Relaxed structures: P63/mmc Mg(10-10) on Pmc21 AlGaN2(010) [wurtzite (10-10)]

2 cells of Mg(10-10) on 2 of AlGaN2(010), with [1-213] along [10-1]; the film is strained by +0.0% and −2.8% in the plane and +0.9% along its normal. The learned potential PET-MAD placed the film on the substrate, for up to three pairs of terminations. DFT then relaxed up to 6 Å on each side of the interface, with the rest of the substrate held and the rest of the film rigid, and the same atoms of each slab alone.

The interface (Al16Ga16Mg20N32), relaxed in r2SCAN+rVV10:
84
Lattice="3.1415 5.0877 0 -3.1415 5.0877 0 0 0 48" pbc="T T F"
N 0 1.965 7.247
N 0 7.053 7.247
Ga 0 0.17 7.46
Ga 0 5.258 7.46
Al -1.57 7.619 8.009
Al 1.572 7.619 8.009
N -1.57 4.422 8.116
N 1.571 4.422 8.116
Al -1.571 5.1 9.935
Al 1.571 5.1 9.935
N -1.571 6.983 9.851
N 1.57 6.983 9.851
Ga -0.001 2.53 10.779
N 0 4.499 10.76
Ga -0.001 7.618 10.779
N 0 9.587 10.76
Ga 0 0.002 12.618
N 0 1.963 12.647
Ga 0 5.09 12.618
N 0 7.051 12.647
Al -1.571 2.544 13.519
Al 1.571 2.544 13.519
N -1.571 4.433 13.557
N 1.571 4.433 13.557
Al -1.571 5.088 15.322
Al 1.571 5.088 15.322
N -1.571 6.976 15.284
N 1.571 6.976 15.284
Ga 0 2.546 16.223
N 0 4.507 16.194
Ga 0 7.634 16.223
N 0 9.595 16.194
Ga 0 0.002 18.053
N 0 1.963 18.082
Ga 0 5.09 18.053
N 0 7.051 18.082
Al -1.571 2.544 18.954
Al 1.571 2.544 18.954
N -1.571 4.433 18.992
N 1.571 4.433 18.992
N -1.571 6.976 20.72
N 1.571 6.976 20.72
Al -1.571 5.088 20.757
Al 1.571 5.088 20.757
N 0 4.507 21.629
N 0 9.595 21.629
Ga 0 2.546 21.658
Ga 0 7.634 21.658
Ga 0 0 23.48
N 0 1.958 23.521
Ga 0 5.087 23.48
N 0 7.046 23.521
Al -1.57 2.546 24.389
Al 1.571 2.546 24.389
N -1.57 4.433 24.401
N 1.571 4.433 24.401
Al -1.57 5.067 26.174
Al 1.571 5.067 26.174
N -1.57 6.964 26.174
N 1.571 6.964 26.174
N 0 4.484 27.005
N 0.001 9.572 27.005
Ga 0.001 2.547 27.118
Ga 0 7.635 27.118
Mg 0.002 4.94 28.959
Mg 0.002 10.027 28.959
Mg -1.568 7.418 29.836
Mg 1.573 7.418 29.836
Mg -1.568 4.85 31.639
Mg 1.574 4.85 31.639
Mg 0.003 2.297 32.611
Mg 0.003 7.385 32.611
Mg 0.003 4.839 34.438
Mg 0.003 9.927 34.438
Mg -1.567 7.383 35.353
Mg 1.574 7.383 35.353
Mg -1.57 4.84 37.203
Mg 1.572 4.84 37.203
Mg 0 2.294 38.083
Mg 0 7.382 38.083
Mg -0.002 4.838 39.987
Mg -0.002 9.926 39.987
Mg -1.573 7.382 40.8
Mg 1.569 7.382 40.8

The strained slab of P63/mmc Mg(10-10) alone (Mg20), relaxed in r2SCAN+rVV10:
20
Lattice="3.1415 5.0877 0 -3.1415 5.0877 0 0 0 25.6" pbc="T T F"
Mg 0.006 4.819 6.897
Mg 0.005 9.907 6.899
Mg -1.565 7.362 7.705
Mg 1.576 7.361 7.711
Mg -1.564 4.814 9.615
Mg 1.581 4.813 9.615
Mg 0.009 2.27 10.489
Mg 0.008 7.356 10.489
Mg 0.007 4.815 12.341
Mg 0.007 9.902 12.341
Mg -1.564 7.359 13.256
Mg 1.577 7.359 13.256
Mg -1.567 4.816 15.106
Mg 1.575 4.816 15.106
Mg 0.003 2.27 15.986
Mg 0.003 7.357 15.986
Mg 0.001 4.814 17.89
Mg 0.001 9.901 17.89
Mg -1.57 7.357 18.703
Mg 1.572 7.357 18.703
